Relaxed structures from a DFT study of a free-standing (001) film of 6 cation layers cut from polar orthorhombic (Pca21) ZrO2; polar axis c, 1×2 cell, with 2 × (OH⁻ added on the positive face and H⁺ added on the negative face), doped with 2 N for O and 1 O vacancy per 53 Å² cell

They can include metastable forms, forms that only their symmetry keeps from distorting, and reference structures, such as a clean host or a free molecule. Many lattices were held, and may come from another functional. Learned potentials proposed many of the starting structures, and made any amorphous part.

A film (4 H, 2 N, 47 O and 24 Zr atoms), relaxed in r2SCAN+rVV10:
77
Lattice="5.0622 0 0 0 10.5463 0 0 0 30.6" pbc="T T F"
H 1.526 1.927 6.984
O 2.137 1.287 7.378
O 2.688 4.167 7.441
H 3.446 4.79 7.404
O 4.656 6.012 8.084
O 0.575 8.647 8.162
O 0.261 3.223 8.31
O 4.385 0.584 8.671
Zr 3.529 2.451 8.691
Zr 1.16 4.933 8.747
Zr 1.155 10.481 8.772
Zr 4.053 7.74 8.898
O 2.354 6.528 9.757
O 2.758 9.207 9.765
O 2.169 1.313 9.999
O 2.672 3.865 9.994
O 0.378 4.649 10.693
O 4.709 7.241 10.691
O 0.438 9.858 10.737
O 4.523 2.086 10.826
Zr 3.708 0.223 11.13
Zr 3.623 5.375 11.226
Zr 1.49 8.092 11.167
Zr 1.294 2.784 11.306
O 2.336 6.639 12.423
O 2.807 9.261 12.394
O 2.307 1.334 12.491
O 2.714 4.009 12.511
O 4.672 0.613 13.142
O 4.648 5.892 13.123
O 0.465 8.509 13.127
O 0.41 3.277 13.21
Zr 3.708 2.409 13.74
Zr 3.762 7.72 13.729
Zr 1.371 10.328 13.717
Zr 1.333 5.099 13.783
O 2.339 1.202 15
O 2.756 3.851 15.021
O 2.34 6.502 15.014
O 2.767 9.114 14.991
O 4.697 1.923 15.624
O 4.702 7.207 15.621
O 0.428 9.83 15.648
O 0.394 4.588 15.656
Zr 3.751 0.134 16.24
Zr 1.381 2.785 16.252
Zr 3.699 5.416 16.302
Zr 1.366 8.029 16.285
O 2.393 1.367 17.5
O 2.753 9.271 17.535
O 2.728 4.007 17.556
O 2.299 6.65 17.582
O 0.387 3.269 18.115
O 4.66 5.927 18.147
O 4.724 0.631 18.154
O 0.342 8.596 18.277
Zr 1.469 10.377 18.719
Zr 3.759 2.414 18.797
Zr 1.28 5.045 18.834
Zr 3.648 7.717 18.908
O 2.332 1.28 19.99
O 2.716 3.797 20.04
O 2.265 6.39 20.119
N 2.549 9.18 20.252
O 4.799 1.727 20.713
O 0.261 4.414 20.743
O 4.686 7.073 20.653
Zr 3.547 5.274 21.328
Zr 1.246 8.014 21.345
Zr 3.601 0.215 21.4
Zr 1.552 2.71 21.414
O 0.041 9.484 21.967
O 2.529 4.108 22.543
O 2.401 1.218 22.553
N 2.633 7.01 22.776
H 3.332 7.689 23.082
H 2.292 6.547 23.616

A film (4 H, 2 N, 47 O and 24 Zr atoms), relaxed in r2SCAN+rVV10:
77
Lattice="5.0622 0 0 0 10.5463 0 0 0 30.5" pbc="T T F"
H 1.64 1.989 6.99
O 2.253 1.346 7.377
O 2.809 4.223 7.439
H 3.567 4.847 7.404
O 4.775 6.072 8.089
O 0.702 8.703 8.162
O 0.379 3.281 8.299
O 4.503 0.635 8.653
Zr 3.651 2.504 8.688
Zr 1.28 4.989 8.742
Zr 1.272 10.54 8.769
Zr 4.177 7.803 8.9
O 2.475 6.587 9.751
O 2.878 9.265 9.767
O 2.288 1.365 10.003
O 2.787 3.919 9.99
O 0.494 4.703 10.685
O 4.827 7.305 10.698
O 0.551 9.911 10.736
O 4.641 2.139 10.803
Zr 3.825 0.279 11.134
Zr 3.738 5.432 11.218
Zr 1.617 8.152 11.162
Zr 1.406 2.838 11.299
O 2.453 6.695 12.41
O 2.926 9.322 12.394
O 2.418 1.395 12.503
O 2.823 4.065 12.505
O 4.786 0.672 13.129
O 4.77 5.956 13.104
O 0.504 3.334 13.195
O 0.608 8.568 13.158
Zr 3.898 7.776 13.705
Zr 1.476 10.409 13.731
Zr 3.804 2.469 13.76
Zr 1.442 5.135 13.773
O 2.42 1.256 15.033
O 2.833 3.899 15.02
O 2.483 6.555 14.977
O 2.899 9.184 14.976
O 4.786 1.966 15.599
O 0.472 4.661 15.642
O 4.822 7.279 15.621
O 0.511 9.864 15.708
Zr 1.549 8.069 16.152
Zr 3.839 0.221 16.31
Zr 1.45 2.844 16.272
Zr 3.806 5.492 16.338
O 2.748 4.106 17.521
O 2.289 6.731 17.545
O 2.449 1.478 17.561
O 2.718 9.314 17.579
O 4.78 0.679 18.128
O 0.35 3.373 18.081
O 4.668 6.089 18.181
Zr 1.341 5.112 18.783
Zr 1.502 10.48 18.833
Zr 3.745 2.538 18.895
Zr 3.59 7.777 19.05
O 0.334 8.763 19.103
N 2.637 3.915 20.05
O 2.304 1.336 20.114
O 2.15 6.529 20.084
N 2.649 9.295 20.35
O 4.787 1.709 20.685
O 0.146 4.439 20.826
O 4.489 7.065 20.858
Zr 1.082 8.129 21.214
Zr 3.647 0.214 21.443
Zr 1.446 2.914 21.351
Zr 3.402 5.317 21.378
O 0.099 9.65 22.081
O 2.177 6.975 22.618
O 2.47 4.086 22.658
O 2.422 1.304 22.753
H 2.735 1.811 23.51
H 1.88 6.65 23.472

A film (4 H, 2 N, 47 O and 24 Zr atoms), relaxed in r2SCAN+rVV10:
77
Lattice="5.0622 0 0 0 10.5463 0 0 0 30.5" pbc="T T F"
H 1.538 1.953 7.017
O 2.151 1.31 7.403
H 3.465 4.81 7.428
O 2.707 4.187 7.464
O 4.674 6.031 8.112
O 0.592 8.669 8.187
O 0.279 3.242 8.333
O 4.402 0.604 8.691
Zr 3.547 2.47 8.715
Zr 1.179 4.951 8.771
Zr 1.171 10.503 8.796
Zr 4.07 7.76 8.922
O 2.372 6.549 9.779
O 2.776 9.228 9.792
O 2.187 1.332 10.026
O 2.69 3.885 10.016
O 0.396 4.67 10.718
O 4.727 7.265 10.717
O 4.54 2.106 10.847
O 0.454 9.881 10.762
Zr 3.725 0.245 11.158
Zr 3.641 5.399 11.248
Zr 1.508 8.118 11.191
Zr 1.311 2.804 11.329
O 2.353 6.663 12.443
O 2.823 9.287 12.422
O 2.323 1.358 12.522
O 2.73 4.031 12.527
O 4.689 0.637 13.169
O 0.424 3.299 13.234
O 4.665 5.918 13.15
O 0.485 8.536 13.161
Zr 1.386 10.357 13.749
Zr 3.722 2.435 13.77
Zr 1.356 5.12 13.801
Zr 3.778 7.745 13.752
O 2.347 1.226 15.039
O 2.767 3.874 15.029
O 2.361 6.529 15.029
O 2.783 9.143 15.018
O 4.699 1.946 15.657
O 0.414 4.614 15.676
O 4.72 7.241 15.653
O 0.44 9.857 15.696
Zr 3.764 0.162 16.292
Zr 1.386 2.803 16.275
Zr 3.728 5.442 16.32
Zr 1.393 8.057 16.299
O 2.726 4.025 17.526
O 2.38 1.392 17.555
O 2.309 6.664 17.581
O 2.762 9.286 17.564
O 0.368 3.303 18.141
O 4.715 0.628 18.215
O 4.651 5.95 18.19
O 0.382 8.603 18.37
Zr 3.727 2.475 18.847
Zr 1.349 5.067 18.808
Zr 1.472 10.404 18.765
Zr 3.664 7.736 18.921
O 2.284 1.273 20.101
N 2.703 3.869 20.055
O 2.23 6.474 20.112
N 2.621 9.206 20.281
O 4.767 1.754 20.736
O 4.632 7.111 20.734
O 0.253 4.465 20.859
Zr 3.506 5.274 21.337
Zr 1.254 7.993 21.314
Zr 3.661 0.194 21.365
Zr 1.508 2.879 21.351
O 0.156 9.612 21.872
O 2.558 4.076 22.642
O 2.478 1.25 22.745
O 2.357 6.931 22.729
H 2.834 1.756 23.483
H 2.028 6.393 23.456

A film (4 H, 2 N, 47 O and 24 Zr atoms), relaxed in r2SCAN+rVV10:
77
Lattice="5.0622 0 0 0 10.5463 0 0 0 30.5" pbc="T T F"
H 1.563 1.938 6.999
O 2.176 1.295 7.386
O 2.734 4.174 7.448
H 3.492 4.797 7.412
O 4.7 6.019 8.094
O 0.62 8.654 8.168
O 0.303 3.23 8.307
O 4.426 0.588 8.672
Zr 3.574 2.456 8.698
Zr 1.204 4.938 8.751
Zr 1.197 10.488 8.778
Zr 4.1 7.748 8.907
O 2.399 6.536 9.759
O 2.801 9.214 9.771
O 2.21 1.317 10.01
O 2.711 3.87 10
O 0.418 4.655 10.694
O 4.752 7.254 10.706
O 0.477 9.862 10.745
O 4.565 2.094 10.816
Zr 3.751 0.234 11.137
Zr 3.662 5.381 11.23
Zr 1.542 8.102 11.171
Zr 1.33 2.792 11.31
O 2.379 6.647 12.419
O 2.852 9.277 12.398
O 2.346 1.348 12.506
O 2.748 4.018 12.52
O 4.714 0.626 13.138
O 4.696 5.907 13.114
O 0.432 3.288 13.209
O 0.535 8.521 13.167
Zr 3.826 7.73 13.715
Zr 1.406 10.365 13.735
Zr 3.731 2.419 13.77
Zr 1.364 5.091 13.786
O 2.357 1.207 15.026
O 2.763 3.856 15.039
O 2.407 6.511 14.982
O 2.828 9.138 14.98
O 4.72 1.917 15.611
O 4.748 7.229 15.63
O 0.402 4.617 15.666
O 0.451 9.822 15.728
Zr 1.476 8.023 16.168
Zr 3.766 0.163 16.309
Zr 1.377 2.798 16.291
Zr 3.713 5.437 16.34
O 2.393 1.404 17.523
O 2.213 6.675 17.546
O 2.694 4.045 17.565
O 2.693 9.254 17.578
O 0.319 3.302 18.111
O 4.704 0.653 18.167
O 4.597 6.036 18.172
Zr 1.213 5.083 18.773
Zr 1.456 10.447 18.846
Zr 3.666 2.418 18.896
Zr 3.526 7.76 19.049
O 0.295 8.674 19.076
O 2.598 3.905 20.035
N 2.231 1.325 20.113
O 2.12 6.442 20.077
N 2.61 9.223 20.35
O 0.12 4.423 20.712
O 4.678 1.763 20.804
O 4.44 7.023 20.883
Zr 1.024 8.109 21.209
Zr 1.377 2.798 21.325
Zr 3.371 5.302 21.36
Zr 3.499 0.223 21.456
O 0.064 9.661 21.985
O 2.469 4.034 22.598
O 2.145 6.923 22.604
O 2.281 1.299 22.815
H 1.826 6.564 23.437
H 2.648 1.871 23.501

A film (4 H, 2 N, 47 O and 24 Zr atoms), relaxed in r2SCAN+rVV10:
77
Lattice="5.0622 0 0 0 10.5463 0 0 0 30.6" pbc="T T F"
H 1.797 2.074 7.019
O 2.395 1.441 7.441
O 2.92 4.343 7.533
H 3.679 4.967 7.499
O 4.887 6.172 8.159
O 0.793 8.815 8.251
O 0.495 3.393 8.386
Zr 1.405 0.103 8.842
O 4.626 0.751 8.793
Zr 3.761 2.63 8.778
Zr 1.387 5.098 8.838
Zr 4.281 7.894 8.979
O 2.578 6.697 9.845
O 2.993 9.371 9.81
O 2.393 1.495 10.057
O 2.897 4.039 10.089
O 0.601 4.827 10.794
O 4.93 7.413 10.786
O 0.71 10.029 10.833
O 4.761 2.278 10.869
Zr 3.981 0.403 11.162
Zr 1.72 8.244 11.231
Zr 3.842 5.538 11.347
Zr 1.514 2.963 11.397
O 3.055 9.42 12.418
O 2.594 1.509 12.498
O 2.529 6.806 12.507
O 2.92 4.174 12.612
O 4.924 0.784 13.176
O 4.844 6.052 13.253
O 0.652 8.706 13.298
O 0.632 3.425 13.35
Zr 1.693 0.005 13.666
Zr 3.937 7.923 13.834
Zr 3.89 2.505 13.886
Zr 1.532 5.243 13.87
N 2.45 1.372 15.072
O 2.976 4.024 15.132
O 2.549 6.632 15.083
N 2.849 9.302 15.129
O 4.875 1.888 15.751
O 4.897 7.408 15.755
O 0.604 4.73 15.856
Zr 1.562 2.809 16.287
Zr 3.86 5.565 16.327
Zr 3.7 0.235 16.374
Zr 1.6 8.212 16.362
O 0.548 10.015 17.044
O 2.33 6.711 17.622
O 2.878 4.099 17.651
O 2.625 1.406 17.76
O 2.907 9.239 17.889
O 0.404 3.252 18.141
O 4.689 6.12 18.277
Zr 1.317 5.078 18.651
Zr 1.464 10.439 18.98
Zr 3.757 2.723 19.124
Zr 3.6 7.677 19.156
O 0.309 8.709 19.448
O 4.927 0.98 19.798
O 2.265 3.887 20.107
O 2.114 6.416 20.129
O 2.455 1.376 20.301
O 2.596 9.205 20.518
O 4.745 3.908 20.696
O 4.471 6.809 21.04
Zr 1 7.985 21.349
Zr 3.205 5.155 21.451
Zr 3.807 0.273 21.603
Zr 1.248 2.563 21.619
O 0.076 9.441 22.279
O 4.684 1.792 22.429
O 2.216 3.927 22.67
O 2.139 6.76 22.693
O 2.152 0.8 22.774
H 1.418 0.184 22.94
H 1.885 6.494 23.581

A film (4 H, 2 N, 47 O and 24 Zr atoms), relaxed in r2SCAN+rVV10:
77
Lattice="5.0622 0 0 0 10.5463 0 0 0 30.4" pbc="T T F"
H 1.654 1.93 6.977
O 2.244 1.305 7.422
H 3.521 4.821 7.414
O 2.764 4.198 7.461
O 4.753 6.051 8.099
O 0.602 8.744 8.175
O 0.339 3.25 8.359
Zr 3.597 2.513 8.738
O 4.464 0.655 8.843
Zr 1.243 4.972 8.78
Zr 1.238 10.535 8.838
Zr 4.121 7.769 8.913
O 2.432 6.581 9.735
O 2.827 9.256 9.768
O 2.238 1.394 10.044
O 2.766 3.924 10.023
O 0.479 4.696 10.725
O 4.793 7.307 10.712
O 0.548 9.918 10.829
O 4.592 2.168 10.987
Zr 3.802 0.276 11.157
Zr 1.587 8.133 11.191
Zr 3.718 5.418 11.257
Zr 1.385 2.849 11.376
O 2.443 6.68 12.37
O 2.919 9.301 12.392
O 2.388 1.36 12.509
O 2.808 4.057 12.541
O 4.772 5.938 13.128
O 4.739 0.625 13.234
O 0.638 8.541 13.282
O 0.544 3.276 13.372
Zr 3.833 7.742 13.73
Zr 1.467 10.397 13.724
Zr 3.796 2.453 13.757
Zr 1.45 5.181 13.875
N 2.496 6.587 14.942
O 2.394 1.266 15.006
O 2.892 3.877 15.033
O 2.912 9.258 14.99
O 4.717 1.933 15.718
O 4.767 7.32 15.713
O 0.533 9.902 15.904
N 0.583 4.705 16.053
Zr 1.535 8.004 16.078
Zr 1.422 2.84 16.205
Zr 3.782 0.179 16.27
Zr 3.764 5.466 16.279
O 2.324 1.367 17.543
O 2.242 6.688 17.541
O 2.826 3.95 17.587
O 2.685 9.216 17.669
O 4.612 0.643 18.272
O 4.54 6.068 18.337
O 0.352 3.233 18.477
Zr 1.234 5.091 18.505
Zr 1.353 10.445 18.722
Zr 3.614 2.454 18.844
Zr 3.46 7.674 18.997
O 0.213 8.714 19.207
O 1.956 6.475 20.032
O 2.107 1.27 20.096
O 2.448 3.924 20.059
O 2.492 9.265 20.385
O 4.528 1.743 20.851
O 4.231 7.082 20.977
O 4.938 4.411 21.222
Zr 0.842 8.064 21.167
Zr 1.187 2.897 21.324
Zr 3.159 5.316 21.444
Zr 3.446 0.226 21.473
O 4.988 9.652 22.025
O 2.246 4.005 22.646
O 1.946 6.916 22.618
O 2.191 1.293 22.757
H 2.525 1.909 23.423
H 1.554 6.538 23.41

A film (4 H, 2 N, 47 O and 24 Zr atoms), relaxed in r2SCAN+rVV10:
77
Lattice="5.0622 0 0 0 10.5463 0 0 0 30.6" pbc="T T F"
H 1.62 1.992 7.016
O 2.212 1.367 7.458
O 2.735 4.26 7.502
H 3.492 4.884 7.457
O 4.723 6.111 8.142
O 0.574 8.8 8.208
O 0.309 3.313 8.403
Zr 3.566 2.571 8.775
Zr 1.215 5.033 8.822
Zr 1.207 0.044 8.873
O 4.434 0.716 8.872
Zr 4.094 7.831 8.956
O 2.407 6.637 9.781
O 2.799 9.314 9.812
O 2.209 1.451 10.079
O 2.737 3.983 10.063
O 0.453 4.758 10.771
O 4.766 7.357 10.75
O 0.514 9.974 10.851
O 4.559 2.229 11.024
Zr 3.769 0.335 11.195
Zr 1.555 8.191 11.237
Zr 3.692 5.476 11.292
Zr 1.355 2.904 11.413
O 2.427 6.736 12.421
O 2.896 9.359 12.443
O 2.352 1.421 12.548
O 2.784 4.117 12.578
O 4.707 0.691 13.245
O 4.748 5.993 13.198
O 0.602 8.589 13.244
O 0.52 3.347 13.408
Zr 3.768 2.521 13.771
Zr 3.814 7.808 13.768
Zr 1.415 10.438 13.766
Zr 1.443 5.244 13.917
O 2.384 1.325 15.042
N 2.474 6.66 15
O 2.889 3.943 15.072
O 2.887 9.299 15.06
O 4.708 1.997 15.72
O 0.487 9.928 15.738
O 4.768 7.382 15.764
N 0.606 4.766 16.129
Zr 1.53 8.071 16.152
Zr 3.789 0.248 16.259
Zr 1.415 2.873 16.252
Zr 3.776 5.54 16.306
O 2.331 1.396 17.605
O 2.908 4.002 17.617
O 2.292 6.706 17.603
O 2.495 9.23 17.883
O 4.702 0.658 18.133
O 0.445 3.214 18.381
O 4.625 6.195 18.392
Zr 1.26 5.099 18.505
Zr 3.697 2.475 18.776
Zr 1.326 0.032 18.996
Zr 3.417 7.663 19.147
O 4.991 9.02 19.752
O 2.626 1.236 20.137
O 2.444 3.843 20.066
O 2.005 6.408 20.112
O 2.412 9.109 20.587
O 0.164 1.091 20.706
O 4.36 6.831 21.054
O 4.902 3.908 21.215
Zr 1.425 2.647 21.398
Zr 0.9 7.896 21.442
Zr 3.841 10.385 21.384
Zr 3.269 5.116 21.467
O 4.992 9.258 22.523
O 2.583 1.006 22.642
O 2.332 3.854 22.692
O 2.065 6.66 22.731
H 2.696 1.16 23.584
H 1.773 6.274 23.562

A film (4 H, 2 N, 47 O and 24 Zr atoms), relaxed in r2SCAN+rVV10:
77
Lattice="5.0622 0 0 0 10.5463 0 0 0 30.6" pbc="T T F"
H 1.577 2.014 6.998
O 2.181 1.377 7.406
H 3.485 4.884 7.416
O 2.727 4.261 7.455
O 4.705 6.107 8.1
O 0.599 8.766 8.201
O 0.298 3.315 8.335
O 4.42 0.691 8.746
Zr 3.565 2.556 8.717
Zr 1.193 0.046 8.816
Zr 1.205 5.027 8.769
Zr 4.08 7.831 8.909
O 2.394 6.63 9.74
O 2.796 9.314 9.783
O 2.207 1.431 10.029
O 2.719 3.967 10.011
O 0.435 4.751 10.725
O 4.746 7.351 10.706
O 0.493 9.982 10.805
O 4.566 2.199 10.896
Zr 3.744 0.334 11.162
Zr 3.674 5.469 11.235
Zr 1.529 8.197 11.175
Zr 1.341 2.886 11.359
O 2.386 6.733 12.378
O 2.864 9.35 12.407
O 2.341 1.423 12.512
O 2.761 4.117 12.517
O 4.681 0.703 13.219
O 4.696 5.998 13.151
O 0.554 8.583 13.192
O 0.474 3.359 13.325
Zr 3.778 7.816 13.727
Zr 1.389 10.428 13.723
Zr 3.744 2.525 13.801
Zr 1.421 5.251 13.789
O 2.271 1.319 15.004
O 2.779 3.997 15.011
N 2.42 6.648 14.976
O 2.854 9.284 15.018
O 4.75 7.339 15.749
O 0.463 9.883 15.706
N 4.572 2.084 15.827
O 0.479 4.747 15.846
Zr 1.507 8.082 16.14
Zr 3.791 0.274 16.226
Zr 1.339 2.835 16.187
Zr 3.705 5.549 16.231
O 2.794 4.069 17.542
O 2.24 1.371 17.562
O 2.278 6.665 17.6
O 2.492 9.186 17.889
O 4.688 0.621 18.163
O 0.433 3.326 18.317
O 4.676 6.181 18.348
Zr 3.708 2.471 18.566
Zr 1.334 5.123 18.666
Zr 1.363 0.037 18.986
Zr 3.487 7.668 19.118
O 5.046 9.027 19.757
O 2.632 3.843 20.029
O 2.745 1.265 20.064
O 2.12 6.417 20.147
O 2.478 9.119 20.575
O 0.313 1.09 20.734
O 4.477 6.848 21.025
O 0.092 4.028 21.181
Zr 3.943 10.391 21.326
Zr 1.597 2.637 21.366
Zr 3.45 5.106 21.457
Zr 0.999 7.917 21.469
O 5.06 9.269 22.516
O 2.694 1.006 22.601
O 2.561 3.807 22.666
O 2.181 6.661 22.726
H 2.872 1.229 23.519
H 1.95 6.343 23.602

A film (4 H, 2 N, 47 O and 24 Zr atoms), relaxed in r2SCAN+rVV10:
77
Lattice="5.0622 0 0 0 10.5463 0 0 0 30.6" pbc="T T F"
H 1.918 1.986 7.017
O 2.561 1.34 7.351
O 3.169 4.2 7.406
H 3.929 4.819 7.359
O 0.111 6.071 7.969
O 0.712 3.262 8.217
O 4.866 0.59 8.427
O 1.194 8.619 8.381
Zr 3.996 2.458 8.642
Zr 1.624 4.938 8.688
Zr 1.607 0.024 8.769
Zr 4.539 7.757 8.83
O 2.864 6.545 9.655
O 3.318 9.268 9.739
O 2.644 1.325 9.987
O 3.09 3.867 9.958
O 5.001 2.059 10.631
O 0.788 4.683 10.643
O 0.113 7.278 10.635
O 0.894 9.901 10.809
Zr 1.993 8.12 10.91
Zr 4.151 0.27 11.221
Zr 4.058 5.431 11.232
Zr 1.692 2.81 11.262
O 2.614 6.705 12.302
O 3.043 4.063 12.441
O 3.079 9.261 12.368
O 2.696 1.434 12.467
O 5.007 0.692 13.088
O 4.937 5.995 13.078
O 0.625 3.366 13.215
Zr 1.693 5.163 13.592
Zr 1.755 10.378 13.637
Zr 3.916 2.504 13.876
Zr 3.904 7.771 13.908
O 0.635 8.678 13.897
O 2.395 6.564 14.924
O 2.4 1.271 14.98
N 2.803 3.968 15.055
N 2.92 9.259 15.106
O 4.788 1.827 15.667
O 4.751 7.024 15.72
Zr 1.424 8.128 16.114
Zr 1.488 2.807 16.21
Zr 3.625 0.189 16.476
Zr 3.578 5.458 16.45
O 0.285 4.425 16.665
O 0.32 9.729 16.737
O 2.056 6.642 17.507
O 2.124 1.354 17.563
O 2.588 3.905 17.746
O 2.565 9.187 17.818
O 4.428 0.872 18.423
O 4.346 6.13 18.426
Zr 1.005 5.062 18.701
Zr 1.049 10.345 18.769
Zr 3.289 2.423 19.138
Zr 3.185 7.638 19.16
O 5.021 3.452 19.359
O 4.904 8.807 19.442
O 1.8 1.251 20.147
O 1.633 6.512 20.124
O 2.217 3.99 20.271
O 2.146 9.247 20.52
O 4.152 1.704 21.105
O 3.943 7.028 21.08
Zr 0.746 2.977 21.447
Zr 0.489 8.104 21.352
Zr 3.033 0.211 21.661
Zr 2.806 5.316 21.741
O 4.556 4.453 21.871
O 4.561 9.599 22.245
O 1.881 3.96 22.836
O 1.612 6.958 22.793
O 1.748 1.306 22.858
H 2.085 1.999 23.45
H 1.187 6.609 23.583

A film (4 H, 2 N, 47 O and 24 Zr atoms), relaxed in r2SCAN+rVV10:
77
Lattice="5.0622 0 0 0 10.5463 0 0 0 31" pbc="T T F"
H 2.068 1.55 6.984
H 3.163 0.532 7.662
N 2.405 1.188 7.872
O 1.95 4.031 8.12
O 4.979 6.703 8.203
O 4.833 9.486 8.193
Zr 0.996 0.043 9.222
Zr 0.98 5.399 9.192
Zr 3.034 2.873 9.313
Zr 4.065 8.032 9.394
O 4.379 4.347 9.759
O 4.54 1.329 9.898
O 2.498 6.633 10.119
N 2.475 9.369 10.124
O 2.034 1.498 10.594
O 1.941 4.06 10.733
O 5.039 9.356 10.82
O 5.015 6.732 10.902
Zr 3.581 0.232 11.417
Zr 1.497 8.054 11.538
Zr 3.595 5.195 11.632
O 4.389 3.263 12.124
Zr 1.208 2.667 12.168
O 2.421 6.641 12.809
O 2.819 9.269 12.823
O 0.045 0.832 12.997
O 2.588 1.301 13.014
O 2.432 4.098 13.127
O 4.705 5.761 13.441
O 0.44 8.545 13.425
Zr 3.794 7.672 14.084
Zr 1.441 10.322 14.108
Zr 3.765 2.561 14.25
O 0.652 3.143 14.358
Zr 1.284 5.198 14.441
O 2.402 1.184 15.443
O 2.828 9.085 15.439
O 2.483 6.528 15.459
O 2.925 3.924 15.563
O 4.905 7.041 15.812
O 0.392 9.833 15.883
O 4.655 1.851 16.171
O 0.545 4.674 16.444
Zr 1.363 2.739 16.643
Zr 3.737 0.078 16.738
Zr 1.384 8.057 16.666
Zr 3.732 5.451 16.825
O 2.305 1.352 17.962
O 2.766 3.971 18.026
O 2.338 6.671 17.996
O 2.668 9.284 18.13
O 0.193 8.547 18.268
O 4.687 0.662 18.549
O 0.366 3.23 18.683
O 4.634 5.998 18.735
Zr 3.678 2.384 19.215
Zr 1.306 5.053 19.173
Zr 1.279 10.321 19.251
Zr 3.717 7.774 19.443
O 2.311 1.16 20.511
O 2.619 3.775 20.477
O 2.197 6.367 20.521
O 4.922 9.413 20.527
O 2.407 9.094 20.882
O 4.75 1.622 21.267
O 0.132 4.331 21.311
O 4.537 7.004 21.313
Zr 1.422 2.734 21.774
Zr 3.393 5.238 21.79
Zr 3.745 10.54 21.823
Zr 0.909 8.151 21.985
O 2.461 3.953 23.014
O 2.267 1.046 23.056
O 2.2 6.859 23.111
O 4.89 9.414 23.075
H 2.328 1.168 24.007
H 2.061 6.567 24.016

A film (4 H, 2 N, 47 O and 24 Zr atoms), relaxed in r2SCAN+rVV10:
77
Lattice="5.0622 0 0 0 10.5463 0 0 0 30.9" pbc="T T F"
H 2.482 1.524 6.978
H 3.533 5.209 7.674
O 2.818 4.563 7.831
O 2.59 1.395 7.926
O 0.274 3.483 8.153
O 0.086 9.476 8.183
O 4.882 6.47 8.344
Zr 1.128 5.103 8.932
Zr 3.737 2.823 9.101
Zr 1.236 0.151 9.253
Zr 4.198 8.141 9.338
O 2.408 6.61 10.132
N 2.641 9.359 10.081
N 5.018 1.548 10.312
O 2.473 3.976 10.312
O 2.515 1.485 10.388
O 0.003 4.307 10.647
O 0.177 9.501 10.776
O 4.836 7.067 11.03
Zr 3.708 0.21 11.456
Zr 1.247 2.723 11.509
Zr 3.59 5.441 11.499
Zr 1.541 8.078 11.493
O 2.337 1.338 12.829
O 2.704 3.993 12.818
O 2.321 6.613 12.799
O 2.802 9.249 12.795
O 4.781 0.707 13.281
O 0.321 3.302 13.36
O 4.683 5.879 13.417
O 0.436 8.564 13.441
Zr 3.683 2.429 14.067
Zr 1.342 5.059 14.086
Zr 3.784 7.684 14.05
Zr 1.379 10.33 14.059
O 2.368 6.445 15.344
O 2.363 1.172 15.363
O 2.72 3.808 15.367
O 2.8 9.091 15.383
O 4.723 1.885 15.889
O 4.751 7.138 15.893
O 0.41 9.829 15.917
O 0.372 4.529 15.989
Zr 3.745 0.105 16.604
Zr 1.357 2.736 16.615
Zr 3.705 5.413 16.624
Zr 1.38 8.011 16.577
O 2.378 1.368 17.885
O 2.739 4 17.897
O 2.353 6.661 17.905
O 2.773 9.289 18.032
O 0.339 8.515 18.3
O 4.775 0.722 18.388
O 0.361 3.292 18.507
O 4.671 5.976 18.543
Zr 3.719 2.397 19.13
Zr 1.329 5.102 19.112
Zr 1.326 10.304 19.126
Zr 3.758 7.761 19.293
O 2.329 1.183 20.418
O 2.665 3.794 20.37
O 2.266 6.387 20.43
O 4.959 9.501 20.447
O 2.448 9.12 20.78
O 4.758 1.689 21.154
O 0.189 4.371 21.156
O 4.612 7.024 21.158
Zr 3.768 0.028 21.72
Zr 1.465 2.753 21.669
Zr 3.446 5.266 21.684
Zr 0.935 8.208 21.875
O 2.503 3.987 22.901
O 2.283 1.089 22.965
O 2.251 6.915 22.99
O 4.898 9.438 22.984
H 2.359 1.233 23.912
H 2.164 6.695 23.922

A film (4 H, 2 N, 47 O and 24 Zr atoms), relaxed in r2SCAN+rVV10:
77
Lattice="5.0622 0 0 0 10.5463 0 0 0 31" pbc="T T F"
H 2.488 1.28 6.99
H 3.524 5.132 7.764
O 2.546 1.267 7.95
O 2.791 4.498 7.873
O 0.035 9.444 8.278
O 0.274 3.46 8.356
O 4.871 6.424 8.494
Zr 3.659 2.72 9.083
Zr 1.159 5.102 9.073
Zr 1.183 0.107 9.366
Zr 4.162 8.113 9.457
O 2.403 6.586 10.228
N 2.609 9.335 10.184
O 2.47 1.451 10.428
N 4.974 1.571 10.417
O 2.619 3.929 10.381
O 0.214 4.447 10.906
O 0.154 9.503 10.879
O 4.79 7.111 11.176
Zr 3.686 0.215 11.545
Zr 1.266 2.729 11.59
Zr 3.625 5.42 11.61
Zr 1.528 8.064 11.609
O 2.339 1.336 12.9
O 2.721 3.978 12.904
O 2.33 6.596 12.888
O 2.794 9.244 12.891
O 4.771 0.686 13.373
O 0.345 3.271 13.473
O 4.677 5.864 13.541
O 0.443 8.55 13.549
Zr 3.78 7.677 14.146
Zr 3.693 2.419 14.157
Zr 1.348 5.042 14.172
Zr 1.374 10.326 14.154
O 2.366 1.166 15.445
O 2.362 6.438 15.433
O 2.727 3.802 15.454
O 2.8 9.085 15.476
O 4.723 1.878 15.983
O 4.742 7.138 15.995
O 0.412 9.826 16.011
O 0.378 4.526 16.086
Zr 3.744 0.097 16.696
Zr 1.359 2.733 16.704
Zr 3.706 5.407 16.713
Zr 1.379 8.003 16.668
O 2.377 1.361 17.971
O 2.741 3.993 17.986
O 2.352 6.653 17.995
O 2.772 9.283 18.123
O 0.34 8.508 18.392
O 4.772 0.714 18.48
O 0.363 3.284 18.599
O 4.669 5.968 18.637
Zr 3.719 2.391 19.219
Zr 1.329 5.096 19.203
Zr 1.325 10.298 19.217
Zr 3.759 7.755 19.383
O 2.33 1.177 20.505
O 2.664 3.788 20.46
O 2.263 6.381 20.521
O 4.958 9.492 20.536
O 2.447 9.112 20.87
O 4.758 1.681 21.244
O 0.188 4.364 21.248
O 4.609 7.017 21.251
Zr 3.769 0.019 21.808
Zr 1.464 2.745 21.757
Zr 3.444 5.259 21.775
Zr 0.936 8.198 21.964
O 2.278 1.075 23.05
O 2.502 3.978 22.991
O 2.249 6.905 23.082
O 4.898 9.429 23.073
H 2.338 1.203 24
H 2.151 6.675 24.01
